Relaxed structures from a DFT study of one triplet O2 molecule in densified amorphous SiO2

They can include metastable forms, forms that only their symmetry keeps from distorting, and reference structures, such as a clean host or a free molecule. Many lattices were held, and may come from another functional. Learned potentials proposed many of the starting structures, and made any amorphous part.

A cell of the film with one added O2 (82 O and 40 Si atoms, net moment 2 μB), relaxed in r2SCAN+rVV10:
122
Lattice="11.6422 0.1301 0.0149 0.13 11.452 -0.1312 0.0149 -0.1336 11.8548" pbc="T T T"
Si 2.779 4.256 -0.033
Si 9.235 5.981 0.08
O 0.279 7.205 0.143
Si 11.336 3.599 0.228
Si 2.806 1.438 0.254
O 7.672 5.642 0.31
O 4.085 0.489 0.531
O 10.421 11.36 0.518
O 3.181 5.653 0.692
Si 5.704 11.406 0.706
O 3.21 2.922 0.801
Si 3.651 7.189 0.942
Si 6.762 4.46 0.969
O 1.527 0.866 1.051
O 5.262 7.344 1.08
Si 6.367 8.518 1.284
O 9.717 6.765 1.424
Si 7.889 1.828 1.482
O 5.646 9.979 1.506
O 6.477 1.042 1.627
Si 11.3 7.061 1.645
O 7.747 3.407 1.711
O 11.247 3.289 1.821
Si 10.159 11.458 2.096
O 5.779 4.809 2.222
O 0.35 5.609 2.239
O 3.002 7.776 2.309
O 2.339 10.304 2.361
Si 1.372 0.213 2.507
O 9.035 1.274 2.48
O 7.259 8.11 2.565
O 11.507 8.193 2.762
O 9.422 10.199 2.779
O 11.612 11.5 2.777
Si 11.439 4.416 2.986
Si 2.81 9.065 3.275
O 1.89 1.282 3.606
Si 5.963 4.333 3.777
O 10.058 4.655 3.777
O 1.019 3.806 3.909
O 4.161 9.54 4.022
O 5.896 2.728 4.071
Si 7.668 7.95 4.123
O 7.421 4.776 4.29
O 8.886 6.9 4.344
Si 0.179 8.219 4.342
O 1.7 8.766 4.416
Si 9.422 10.171 4.413
O 11.064 2.088 4.53
Si 1.006 2.312 4.499
O 4.743 5.012 4.58
Si 8.89 5.307 4.674
O 8.094 9.36 4.794
O 5.441 0.238 4.855
O 10.749 9.405 4.942
O 6.441 7.462 5.025
O 9.204 0.231 5.104
O 0.129 6.851 5.229
Si 4.563 10.526 5.241
Si 5.527 1.79 5.335
O 2.339 5.46 5.611
Si 10.271 1.297 5.684
Si 3.91 5.66 5.783
O 4.074 7.278 5.85
O 3.261 11.287 5.873
O 1.595 2.215 5.977
O 4.105 2.253 5.951
O 9.119 4.953 6.245
Si 5.496 7.948 6.232
O 5.317 9.551 6.316
Si 1.092 6.165 6.352
O 11.419 0.468 6.454
Si 2.87 1.377 6.503
O 6.521 1.906 6.591
O 9.551 2.362 6.641
O 0.368 4.959 7.131
O 4.466 5.118 7.224
Si 9.167 3.767 7.353
O 1.556 7.253 7.46
O 5.981 7.249 7.633
O 0.683 9.676 7.578
Si 11.422 11.121 7.71
O 9.829 10.694 7.756
O 2.677 1.349 8.087
Si 6.852 2.18 8.148
O 7.77 3.513 8.113
O 5.159 11.331 8.294
Si 5.095 6.085 8.376
Si 1.277 8.486 8.463
O 7.624 0.848 8.644
O 10.173 4.099 8.568
Si 0.085 4.393 8.618
Si 8.701 11.05 8.876
O 0.313 0.507 8.967
O 0.967 3.102 8.999
Si 1.519 1.589 9.184
O 5.631 2.56 9.173
O 3.926 6.794 9.236
O 2.644 9 9.187
O 7.793 9.759 9.32
O 4.36 -0.046 9.445
O 5.878 5.161 9.44
O 0.147 8.12 9.583
O 0.312 5.561 9.716
Si 3.802 8.208 10.004
O 5.266 8.913 9.996
O 9.606 0.052 10.139
Si 5.274 3.822 10.146
O 3.667 4.01 10.424
Si 11.341 6.988 10.493
Si 6.702 9.5 10.5
O 2.294 1.382 10.587
O 9.716 6.784 10.67
O 6.456 10.97 11.147
O 11.021 2.081 11.289
Si 9.895 0.914 11.423
O 3.26 7.967 11.511
O 5.968 3.645 11.604
O 1.171 3.944 11.679
O 7.221 8.538 11.731
O 8.473 1.568 11.828
O 10.151 4.502 11.751

A cell of the film with one added O2 (82 O and 40 Si atoms, net moment 2 μB), relaxed in r2SCAN+rVV10:
122
Lattice="11.6234 0.0906 0.259 0.0904 11.5433 0.0613 0.2577 0.0602 11.6599" pbc="T T T"
Si 0.649 8.561 0.166
O 5.477 3.916 0.687
O 4.178 6.908 0.759
O 9.686 5.794 1.047
O 8.392 1.246 1.129
O 1.078 3.235 1.087
Si 3.6 0.434 1.3
O 6.874 9.188 1.284
O 4.845 1.466 1.472
O 0.474 7.623 1.461
Si 4.89 3.033 1.914
O 4.058 10.534 1.948
O 2.312 1.065 2.06
O 9.648 3.331 2.231
Si 1.944 2.628 2.316
O 3.364 3.435 2.318
Si 9.299 4.925 2.359
Si 4.174 6.829 2.391
Si 9.128 1.82 2.454
O 9.103 9.818 2.541
O 7.712 5.085 2.579
O 10.295 0.694 2.744
O 2.62 6.454 2.707
Si 7.473 9.648 2.716
Si 1.382 7.497 2.8
O 1.985 8.992 2.915
O 5.261 5.846 3.052
O 4.456 8.28 3.082
Si 3.474 9.57 3.085
O 5.821 3.339 3.206
O 6.904 11.053 3.379
Si 6.434 4.819 3.52
Si 10.025 10.783 3.477
O 10.091 5.529 3.619
O 8.082 1.784 3.718
O 1.121 2.718 3.696
O 7.082 8.5 3.795
O 0.501 6.979 4.022
O 11.305 10.075 4.125
O 3.371 10.472 4.402
Si 7.631 0.396 4.451
Si 10.779 6.379 4.797
O 9.087 11.112 4.76
O 3.038 5.02 4.938
O 0.808 0.393 5.001
O 6.961 4.944 5.041
Si 0.889 1.996 5.135
O 9.834 7.581 5.332
Si 6.479 8.64 5.286
Si 0.259 10.474 5.309
O 5.512 9.89 5.577
O 4.312 0.802 5.827
O 2.161 5.166 5.78
O 5.727 7.29 5.759
O 1.217 9.282 5.805
Si 4.176 10.766 5.753
O 7 0.504 5.919
O 11.07 5.374 6.026
O 2.134 2.315 6.096
O 11.181 2.705 6.067
O 7.735 8.867 6.271
O 3.288 7.827 6.381
O 4.504 3.292 6.51
O 8.928 3.907 6.519
Si 7.679 4.936 6.498
Si 8.901 7.813 6.633
Si 3.587 1.97 6.671
Si 10.532 4.023 6.742
O 10.82 10.738 6.757
Si 2.325 8.996 6.92
O 8.26 6.375 7.005
Si 4.686 7.303 7.004
O 3.265 10.32 7.028
Si 7.128 0.187 7.511
O 4.36 5.816 7.469
Si 4.977 4.353 7.634
O 6.575 4.497 7.575
O 9.684 8.569 7.83
Si 9.968 10.174 7.992
O 8.626 11.08 8.033
O 6.881 1.671 8.133
O 3.428 1.519 8.232
O 5.274 8.234 8.197
O 6.06 10.758 8.186
O 10.915 4.119 8.314
O 1.708 8.538 8.333
O 0.918 6.005 8.652
O 4.374 3.786 9.017
Si 5.512 9.549 9.13
Si 1.641 7.276 9.344
O 10.826 10.308 9.339
Si 11.398 5.09 9.517
Si 3.9 2.33 9.552
Si 6.754 2.043 9.703
O 4.065 9.959 9.74
O 3.144 7.042 9.932
O 6.99 3.59 10.046
O 1.491 11.076 10.035
O 10.093 5.865 10.107
O 5.242 1.656 10.184
O 6.601 9.212 10.308
O 7.927 1.212 10.374
O 0.517 4.148 10.424
O 5.331 5.689 10.44
O 2.696 2.603 10.588
O 0.657 7.647 10.565
Si 11.527 10.941 10.639
Si 2.882 10.495 10.699
O 10.531 0.69 10.998
Si 6.447 4.7 11.075
Si 3.926 6.187 11.075
Si 1.835 3.796 11.287
O 8.771 7.903 11.276
O 3.444 0.185 11.438
Si 8.948 0.544 11.394
O 7.741 5.562 11.425
Si 9.157 6.322 11.356
Si 7.78 9.188 11.44
O 8.694 10.514 11.372
O 2.85 5.043 11.482
O 2.403 9.276 11.682
O 11.485 9.94 11.94

A cell of the film with one added O2 (82 O and 40 Si atoms, net moment 2 μB), relaxed in r2SCAN+rVV10:
122
Lattice="11.6234 0.0906 0.259 0.0904 11.5433 0.0613 0.2577 0.0602 11.6599" pbc="T T T"
Si 0.686 8.522 0.19
O 11.241 9.828 0.347
O 5.494 3.911 0.69
O 4.132 6.866 0.799
O 1.095 3.179 1.034
O 9.692 5.801 1.051
O 8.376 1.252 1.164
Si 3.628 0.417 1.297
O 6.876 9.184 1.307
O 0.548 7.533 1.45
O 4.867 1.457 1.46
Si 4.902 3.021 1.91
O 4.098 10.519 1.945
O 2.339 1.038 2.063
O 9.664 3.338 2.241
Si 1.953 2.602 2.281
O 3.37 3.418 2.303
Si 9.312 4.931 2.364
Si 4.176 6.802 2.431
Si 9.135 1.831 2.475
O 7.723 5.074 2.581
O 9.12 9.828 2.553
Si 7.49 9.657 2.729
O 10.304 0.706 2.755
O 2.645 6.415 2.83
Si 1.415 7.474 2.821
O 2.008 8.977 2.881
O 5.276 5.827 3.071
O 4.475 8.267 3.086
Si 3.494 9.556 3.073
O 5.832 3.322 3.204
O 6.925 11.065 3.389
Si 6.448 4.8 3.523
Si 10.041 10.795 3.49
O 1.098 2.701 3.638
O 10.102 5.548 3.62
O 8.1 1.798 3.75
O 7.105 8.513 3.813
O 0.487 7.044 4.035
O 11.329 10.107 4.144
O 3.367 10.459 4.389
Si 7.648 0.402 4.469
Si 10.779 6.416 4.792
O 9.106 11.119 4.776
O 6.966 4.945 5.042
O 0.806 0.425 5.057
Si 0.894 2.035 5.104
O 9.809 7.596 5.327
Si 6.488 8.659 5.296
Si 0.263 10.498 5.339
O 5.517 9.909 5.569
Si 4.179 10.784 5.729
O 4.301 0.828 5.756
O 5.737 7.305 5.755
O 1.228 9.306 5.816
O 7.012 0.492 5.936
O 2.159 2.409 6.02
O 11.195 2.772 6.019
O 11.124 5.421 6.014
O 7.732 8.887 6.297
O 4.527 3.328 6.444
O 3.292 7.847 6.362
O 8.949 3.946 6.491
Si 7.685 4.952 6.495
Si 3.6 2.013 6.597
Si 8.896 7.824 6.642
Si 10.55 4.079 6.713
O 10.829 10.723 6.798
Si 2.345 9.02 6.92
O 8.253 6.39 7.013
Si 4.683 7.313 6.988
O 3.284 10.346 7.018
O 4.341 5.821 7.426
Si 7.142 0.17 7.527
Si 4.981 4.368 7.596
O 6.58 4.511 7.571
O 9.696 8.55 7.845
Si 9.977 10.153 8.032
O 6.921 1.662 8.139
O 8.627 11.046 8.062
O 3.444 1.543 8.153
O 5.269 8.231 8.193
O 6.061 10.757 8.2
O 0.286 1.441 8.286
O 10.907 4.197 8.286
O 1.745 8.556 8.339
O 10.687 1.515 8.464
O 0.943 6.024 8.648
O 4.379 3.795 8.975
Si 5.505 9.543 9.133
Si 1.666 7.291 9.344
O 10.808 10.265 9.402
Si 3.906 2.332 9.491
Si 11.407 5.127 9.507
Si 6.764 2.041 9.703
O 4.054 9.951 9.735
O 3.159 7.042 9.948
O 6.986 3.591 10.039
O 5.237 1.656 10.145
O 10.111 5.899 10.114
O 1.476 11.036 10.087
O 6.582 9.201 10.325
O 7.938 1.229 10.403
O 0.512 4.142 10.393
O 2.683 2.581 10.508
O 5.336 5.69 10.457
O 0.674 7.656 10.558
Si 2.887 10.475 10.719
Si 11.516 10.889 10.707
O 10.532 0.64 11.09
Si 6.456 4.698 11.076
Si 3.922 6.167 11.088
Si 1.835 3.764 11.238
O 8.76 7.907 11.287
O 3.46 0.171 11.439
Si 8.936 0.54 11.435
O 7.756 5.554 11.419
Si 9.163 6.33 11.361
O 8.663 10.517 11.392
O 2.853 5.006 11.453
Si 7.762 9.184 11.456
O 2.433 9.251 11.706

A cell of the film with one added O2 (82 O and 40 Si atoms, net moment 2 μB), relaxed in r2SCAN+rVV10:
122
Lattice="11.6234 0.0906 0.259 0.0904 11.5433 0.0613 0.2577 0.0602 11.6599" pbc="T T T"
Si 0.712 8.554 0.221
O 5.479 4.045 0.555
O 4.239 7.027 0.763
O 9.807 5.759 0.998
O 8.395 1.23 1.148
O 1.081 3.495 1.212
Si 3.591 0.582 1.26
O 6.932 9.11 1.299
O 4.836 1.625 1.359
O 0.573 7.668 1.553
Si 4.932 3.19 1.804
O 2.303 1.258 1.972
O 4.032 10.736 2.037
O 9.625 3.321 2.262
O 3.428 3.616 2.268
Si 9.412 4.944 2.344
Si 2.006 2.807 2.358
Si 4.27 6.982 2.398
Si 9.12 1.801 2.478
O 7.851 5.269 2.57
O 9.14 9.765 2.551
Si 7.515 9.571 2.739
O 10.292 0.672 2.754
O 2.751 6.569 2.807
Si 1.481 7.579 2.897
O 5.949 3.507 3.029
O 5.385 6.013 3.035
O 2.053 9.091 3.024
O 4.538 8.453 3.064
Si 3.527 9.722 3.166
O 6.951 10.972 3.4
Si 6.547 4.959 3.456
Si 10.044 10.751 3.48
O 10.282 5.503 3.575
O 8.072 1.737 3.74
O 1.292 2.804 3.805
O 7.117 8.439 3.834
O 5.056 1.221 3.953
O 0.599 7.017 4.103
O 11.312 10.026 4.13
O 4.077 1.919 4.17
Si 7.657 0.337 4.472
O 3.461 10.582 4.527
Si 10.885 6.35 4.805
O 9.123 11.072 4.778
O 0.794 0.388 4.887
O 7.052 4.978 4.993
Si 0.93 1.971 5.158
O 9.857 7.488 5.332
Si 6.503 8.588 5.323
Si 0.282 10.471 5.292
O 5.538 9.829 5.662
O 5.722 7.247 5.782
O 1.248 9.284 5.785
O 7.025 0.444 5.938
Si 4.22 10.705 5.94
O 11.19 5.333 6.025
O 11.201 2.678 6.051
O 4.382 0.674 6.323
O 2.094 2.122 6.253
O 7.774 8.816 6.287
O 3.253 7.748 6.405
O 8.981 3.926 6.522
Si 7.709 4.931 6.48
O 4.382 3.236 6.635
Si 8.947 7.77 6.64
Si 10.589 4.005 6.743
O 10.89 10.761 6.781
Si 3.524 1.893 6.925
Si 2.286 8.917 6.938
Si 4.672 7.264 7.022
O 8.277 6.354 7.053
O 3.262 10.19 7.142
Si 7.156 0.153 7.536
O 6.554 4.448 7.484
O 4.339 5.778 7.487
Si 4.964 4.324 7.673
O 9.76 8.556 7.8
Si 10.018 10.164 7.992
O 8.668 11.057 8.034
O 6.914 1.645 8.142
O 5.278 8.205 8.2
O 6.12 10.709 8.243
O 10.989 4.088 8.316
O 1.607 8.497 8.33
O 3.304 1.591 8.508
O 1.008 5.965 8.688
O 4.445 3.819 9.118
Si 5.548 9.494 9.161
Si 1.669 7.268 9.378
O 10.84 10.287 9.364
Si 11.474 5.055 9.522
Si 6.836 2.098 9.694
Si 3.964 2.395 9.744
O 4.119 9.933 9.792
O 3.207 7.148 9.905
O 7.043 3.672 9.962
O 1.519 11.037 10.048
O 10.173 5.861 10.078
O 5.349 1.697 10.241
O 6.639 9.116 10.327
O 8.059 1.333 10.361
O 0.598 4.123 10.439
O 5.4 5.845 10.391
O 0.731 7.598 10.646
Si 2.923 10.495 10.717
Si 11.557 10.906 10.662
O 2.86 2.728 10.873
O 10.573 0.654 11.046
Si 6.504 4.807 10.974
Si 3.997 6.317 11.066
Si 9.257 6.334 11.335
O 8.889 7.925 11.28
O 3.474 0.219 11.415
Si 8.978 0.557 11.403
Si 1.893 3.937 11.39
O 7.819 5.611 11.379
Si 7.829 9.159 11.449
O 8.646 10.548 11.356
O 2.872 5.222 11.485
O 2.451 9.302 11.736
O 11.516 9.901 11.959

A cell of the film with one added O2 (82 O and 40 Si atoms, net moment 2 μB), relaxed in r2SCAN+rVV10:
122
Lattice="11.6575 -0.2439 0.1905 -0.2482 11.7845 -0.1265 0.1936 -0.1264 11.6049" pbc="T T T"
O 1.232 5.707 0.185
O 7.48 7.849 0.221
O 2.842 9.873 0.229
Si 7.083 6.261 0.291
Si 1.679 10.967 0.274
O 4.507 2.821 0.379
Si 10.787 9.181 0.406
O 5.336 9.271 0.598
O 5.645 0.548 0.821
O 3.5 7.471 0.78
O 8.127 5.196 0.921
O -0.094 8.187 0.927
Si 9.704 4.911 0.996
Si 4.218 6.049 0.954
Si 3.848 9 1.117
O 10.172 3.374 1.279
O 5.794 6.177 1.296
O 9.871 9.886 1.547
Si 5.062 1.873 1.561
Si 1.597 5.381 1.737
O 1.461 11.287 1.822
O 0.011 1.49 2.05
O 1.015 3.91 2.047
O 3.206 5.266 1.967
O 10.196 5.918 2.172
Si 11.304 2.822 2.318
O 6.251 2.6 2.397
Si 11.235 7.121 2.476
O 3.875 1.554 2.623
O 0.94 6.553 2.677
O 3.72 9.256 2.717
Si 0.777 0.351 2.934
O 6.813 8.373 3.172
Si 10.054 9.787 3.17
O 7.603 7.454 3.353
O 10.582 8.253 3.47
O 10.666 3.106 3.748
O 11.147 10.869 3.686
Si 6.504 3.322 3.827
O 5.597 4.653 3.877
O 8.682 10.259 3.889
O 8.085 3.633 4.017
O 4.459 7.08 3.994
O 1.757 0.918 4.08
Si 3.288 1.435 4.139
Si 3.641 8.479 4.136
O 8.991 1.168 4.357
Si 9.332 2.742 4.549
O 2.07 8.19 4.497
Si 4.952 5.786 4.837
Si 8.237 11.524 4.816
O 3.214 2.839 4.918
O 6.867 -0.188 5.028
O 4.289 0.486 5.007
O 6.119 2.352 5.07
O 4.339 9.36 5.317
O 0.964 4.071 5.507
Si 5.763 0.863 5.593
O 3.6 5.236 5.558
Si 2.574 3.996 5.83
O 6.169 6.246 5.815
Si 1.235 8.067 5.879
O 9.829 3.141 6.027
O 11.326 7.36 6.018
O 8.876 6.172 6.176
O 8.925 11.32 6.253
Si 11.276 3.605 6.63
O 1.474 9.521 6.582
Si 7.388 6.184 6.871
Si 10.3 6.447 6.924
O 1.939 6.973 6.862
Si 4.801 9.325 6.866
O 6.389 9.584 7.068
O 5.802 0.864 7.215
O 11.005 5.049 7.282
O 2.627 3.723 7.426
O 4.4 7.858 7.455
O 11.565 2.451 7.698
O 7.113 4.894 7.808
O 7.468 7.458 7.832
O 4.192 10.538 7.76
Si 9.102 11.383 7.844
Si 3.001 7.288 8.061
Si 1.422 9.668 8.204
Si 7.281 8.972 8.284
O 10.89 -0.03 8.353
O 9.982 7.113 8.377
O 8.589 9.94 8.423
Si 5.082 0.14 8.476
O 8.477 0.846 8.567
O 1.753 11.114 8.712
O 3.194 5.893 8.839
O 11.554 9.098 8.753
Si 11.423 1.419 8.914
Si 2.474 4.415 8.869
O 2.412 8.56 8.884
O 3.862 1.074 8.979
Si 7.091 4.382 9.334
O 1.212 1.654 9.405
O 0.953 4.617 9.39
O 8.362 3.408 9.511
Si 10.878 7.855 9.484
Si 2.44 0.654 9.609
O 5.78 3.476 9.652
O 6.525 8.85 9.714
O 6.044 -0.095 9.771
Si 8.755 1.878 9.807
O 0.388 7.11 9.822
O 3.163 3.416 9.932
O 10.356 1.882 10.05
O 7.094 5.638 10.36
Si 0.43 5.658 10.513
Si 4.554 3.636 10.695
O 10.102 8.474 10.776
O 7.89 1.334 11.063
Si 6.85 0.095 11.189
O 2.602 0.361 11.192
O 10.562 5.143 11.168
O 4.449 5.17 11.152
Si 6.848 9.032 11.295
O 0.465 10.304 11.26
O 7.473 10.536 11.399

A cell of the film with one added O2 (82 O and 40 Si atoms, net moment 2 μB), relaxed in r2SCAN+rVV10:
122
Lattice="11.6575 -0.2439 0.1905 -0.2482 11.7845 -0.1265 0.1936 -0.1264 11.6049" pbc="T T T"
O 1.24 5.704 0.195
O 7.489 7.864 0.237
O 2.855 9.879 0.205
Si 7.104 6.272 0.303
Si 1.678 10.961 0.272
O 4.463 2.836 0.368
Si 10.781 9.179 0.405
O 5.35 9.283 0.646
O 5.579 0.552 0.762
O 3.513 7.481 0.762
O 8.153 5.219 0.947
O -0.085 8.195 0.924
Si 9.732 4.937 1.017
Si 4.237 6.064 0.951
Si 3.847 9.01 1.116
O 10.226 3.41 1.296
O 5.811 6.187 1.3
Si 5.025 1.875 1.532
O 9.843 9.858 1.541
O 9.122 0.773 1.662
Si 1.618 5.409 1.752
O 1.473 11.239 1.832
O 0.136 1.514 1.964
O 3.228 5.288 1.971
O 8.045 0.389 2.098
O 1.032 3.956 2.117
O 10.22 5.937 2.201
Si 11.351 2.82 2.319
O 6.223 2.604 2.354
Si 11.259 7.146 2.486
O 3.853 1.556 2.609
O 0.974 6.596 2.678
O 3.694 9.261 2.713
Si 0.793 0.355 2.904
Si 10.037 9.793 3.165
O 10.609 8.278 3.479
O 11.096 10.929 3.636
O 10.687 2.954 3.756
Si 6.517 3.301 3.788
O 5.637 4.65 3.867
O 8.658 10.218 3.9
O 8.111 3.563 3.957
O 4.512 7.097 3.96
O 1.752 0.906 4.077
Si 3.278 1.437 4.131
Si 3.661 8.475 4.128
O 8.997 1.13 4.545
O 2.101 8.166 4.516
Si 9.342 2.704 4.576
Si 4.98 5.793 4.807
O 3.205 2.838 4.915
Si 8.22 11.454 4.877
O 6.602 11.555 4.932
O 4.282 0.481 4.984
O 6.125 2.328 5.026
O 4.369 9.359 5.299
O 0.965 4.093 5.501
O 3.611 5.25 5.509
Si 5.754 0.854 5.575
Si 2.578 4.018 5.809
O 6.186 6.256 5.797
Si 1.246 8.06 5.885
O 9.826 3.235 6.014
O 11.336 7.356 6.018
O 8.886 6.172 6.185
O 8.904 11.153 6.296
Si 11.282 3.63 6.635
O 1.478 9.52 6.578
Si 7.393 6.197 6.867
Si 10.31 6.451 6.933
O 1.938 6.971 6.88
Si 4.796 9.338 6.857
O 6.373 9.61 7.114
O 5.767 0.895 7.197
O 11.031 5.066 7.312
O 2.631 3.764 7.409
O 4.397 7.871 7.449
O 11.542 2.444 7.681
O 4.145 10.561 7.706
O 7.092 4.917 7.809
O 7.468 7.474 7.823
Si 9.089 11.34 7.874
Si 3.005 7.304 8.07
Si 1.421 9.678 8.198
Si 7.255 8.968 8.322
O 10.877 -0.041 8.359
Si 5.038 0.152 8.44
O 9.983 7.119 8.382
O 8.465 0.839 8.524
O 8.561 9.931 8.52
O 11.554 9.1 8.746
O 1.731 11.127 8.711
Si 11.399 1.417 8.907
Si 2.474 4.44 8.86
O 3.201 5.914 8.853
O 2.417 8.581 8.886
O 3.831 1.088 8.969
Si 7.091 4.396 9.331
O 1.186 1.666 9.409
O 0.955 4.631 9.392
O 8.361 3.413 9.467
Si 10.883 7.859 9.484
Si 2.414 0.666 9.612
O 6 -0.122 9.723
O 5.784 3.488 9.657
O 6.477 8.802 9.737
Si 8.723 1.877 9.764
O 0.402 7.123 9.825
O 3.164 3.434 9.913
O 10.32 1.871 10.037
O 7.122 5.639 10.374
Si 0.441 5.672 10.52
Si 4.548 3.654 10.685
O 10.103 8.47 10.774
O 7.814 1.348 10.994
Si 6.792 0.094 11.137
O 4.461 5.185 11.149
O 2.583 0.367 11.195
O 10.571 5.172 11.182
Si 6.833 9.031 11.304
O 0.456 10.31 11.265
O 7.436 10.547 11.344

A cell of the film with one added O2 (82 O and 40 Si atoms, net moment 2 μB), relaxed in r2SCAN+rVV10:
122
Lattice="11.6575 -0.2439 0.1905 -0.2482 11.7845 -0.1265 0.1936 -0.1264 11.6049" pbc="T T T"
Si 1.611 10.867 0.039
O 1.335 5.791 0.126
O 7.297 7.92 0.24
Si 7.056 6.306 0.305
Si 10.632 9.073 0.324
O 5.082 9.416 0.32
O 4.637 2.88 0.401
O 2.454 9.69 0.708
O 5.704 0.585 0.858
O 8.168 5.322 0.916
O 3.559 7.435 0.886
Si 9.717 4.961 1.011
Si 4.256 6.004 0.992
O 11.43 7.836 1.01
O 1.808 0.304 1.205
Si 3.8 8.985 1.187
O 10.072 3.405 1.317
O 5.823 6.114 1.358
O 9.64 9.678 1.457
Si 5.236 1.959 1.58
Si 1.628 5.407 1.679
O 0.963 3.966 1.954
O 3.221 5.201 1.961
O 10.218 5.877 2.251
O 11.505 1.366 2.374
O 6.49 2.654 2.355
Si 11.23 2.943 2.367
Si 11.249 7.103 2.447
Si 0.929 0.469 2.542
O 0.991 6.592 2.603
O 4.103 1.73 2.696
O 3.996 9.236 2.78
O -0.143 10.926 2.824
Si 10.178 9.773 3.001
O 10.661 8.261 3.437
O 1.965 0.745 3.745
Si 6.611 3.31 3.838
O 10.683 3.336 3.815
O 5.667 4.61 3.867
O 9.015 10.387 3.929
Si 3.4 1.376 4.107
O 4.662 7.06 4.074
O 8.138 3.695 4.204
Si 3.798 8.427 4.164
O 9.081 1.25 4.342
O 2.229 8.042 4.387
Si 9.419 2.808 4.642
O 6.74 11.559 4.752
Si 8.612 -0.19 4.922
Si 5.051 5.709 4.872
O 4.38 0.384 4.954
O 6.147 2.284 5.005
O 3.145 2.656 5.044
O 4.327 9.341 5.401
Si 5.863 0.773 5.505
O 3.669 5.12 5.497
O 11.631 0.739 5.612
O 1.01 4.04 5.621
O 0.047 11.624 5.589
O 11.466 6.874 5.668
Si 1.276 7.793 5.666
Si 2.628 3.923 5.88
O 6.242 6.106 5.908
O 9.947 3.013 6.147
O 8.946 6.061 6.133
O 1.102 9.254 6.331
O 8.876 11.449 6.308
Si 11.36 3.531 6.778
Si 10.411 6.319 6.79
O 2.055 6.86 6.75
Si 7.504 6.096 6.909
Si 4.913 9.249 6.903
O 6.519 9.421 6.948
O 5.973 0.748 7.128
O 10.993 4.959 7.43
O 2.734 3.743 7.482
O 4.503 7.775 7.476
O 1.8 11.23 7.821
O 11.72 2.426 7.879
O 7.301 4.81 7.866
O 7.644 7.374 7.878
Si 1.362 9.694 7.859
O 4.418 10.457 7.862
Si 9.093 11.435 7.893
Si 3.037 7.282 7.981
O 10.255 7.324 8.053
Si 7.378 8.91 8.234
O 10.884 -0.03 8.417
Si 5.223 0.14 8.432
O 8.616 9.957 8.407
O 2.409 8.66 8.577
O 8.527 0.899 8.686
O 0.007 9.541 8.697
O 3.921 1.058 8.756
Si 2.53 4.437 8.916
O 3.172 5.955 8.884
Si 11.508 1.344 9.045
Si 2.521 0.38 9.177
Si 7.192 4.37 9.405
O 1.001 4.6 9.426
Si 10.975 7.929 9.353
O 1.297 1.363 9.527
O 6.527 8.862 9.612
O 8.468 3.429 9.708
O 5.858 3.479 9.662
O 0.427 7.12 9.707
O 6.109 0.054 9.788
Si 8.861 1.888 9.948
O 3.234 3.422 9.955
O 10.466 1.849 10.181
O 2.572 11.224 10.325
O 7.113 5.669 10.373
Si 0.484 5.707 10.492
O 10.044 8.378 10.618
Si 4.628 3.66 10.7
O 4.505 5.2 11.148
Si 6.895 0.134 11.221
O 7.999 1.319 11.19
O 10.641 5.184 11.213
Si 6.709 9.074 11.208
O 0.287 10.28 11.322
O 7.428 10.519 11.382
